Relaxed surfaces of P2O5 (Pnma)

Miller indices refer to the conventional cell with roughly a = 9.3 Å, b = 4.9 Å, c = 7.2 Å. A slab's termination, or an adsorbate's site, needn't be the most stable one. Unless it was free, the lattice is the bulk crystal's, which may come from another functional.

A (100) slab (40 O and 16 P atoms), relaxed in r2SCAN:
56
Lattice="4.9027 0 0 0 7.2249 0 0 0 33.1111" pbc="T T F"
O 1.226 0.5 6.902
P 1.226 1.085 8.214
O 0.001 2.043 8.533
O 2.45 2.043 8.533
O 1.226 4.873 8.55
O 1.226 0.094 9.463
P 3.677 2.117 9.524
P 1.226 5.752 9.694
O 3.677 3.664 9.847
O 3.677 1.171 10.617
O 2.463 5.648 10.674
O 4.891 5.648 10.674
P 3.677 4.711 11.021
O 1.226 2.975 11.46
O 3.677 4.239 12.396
P 1.226 2.514 12.839
O 0.008 1.583 13.192
O 2.444 1.583 13.192
O 1.226 6.063 13.201
O 1.226 3.576 14
P 3.677 1.518 14.177
P 1.226 5.129 14.301
O 3.677 7.191 14.48
O 3.677 2.451 15.277
O 2.46 5.196 15.284
O 4.894 5.196 15.284
P 3.677 6.126 15.639
O 1.226 0.641 16.092
O 3.677 6.584 17.019
P 1.226 1.099 17.472
O 0.008 2.029 17.827
O 2.443 2.029 17.827
O 1.226 4.774 17.834
O 1.226 0.034 18.631
P 3.677 2.096 18.81
P 1.226 5.707 18.934
O 3.677 3.648 19.112
O 3.677 1.162 19.91
O 2.459 5.642 19.919
O 4.895 5.642 19.919
P 3.677 4.711 20.273
O 1.226 2.986 20.715
O 3.677 4.25 21.652
P 1.226 2.514 22.09
O 0.011 1.577 22.437
O 2.44 1.577 22.437
O 1.226 6.053 22.494
O 1.226 3.561 23.264
P 3.677 1.473 23.417
P 1.226 5.108 23.587
O 3.677 7.131 23.648
O 3.677 2.351 24.561
O 2.452 5.182 24.579
O 4.902 5.182 24.579
P 3.677 6.14 24.897
O 3.677 6.725 26.209
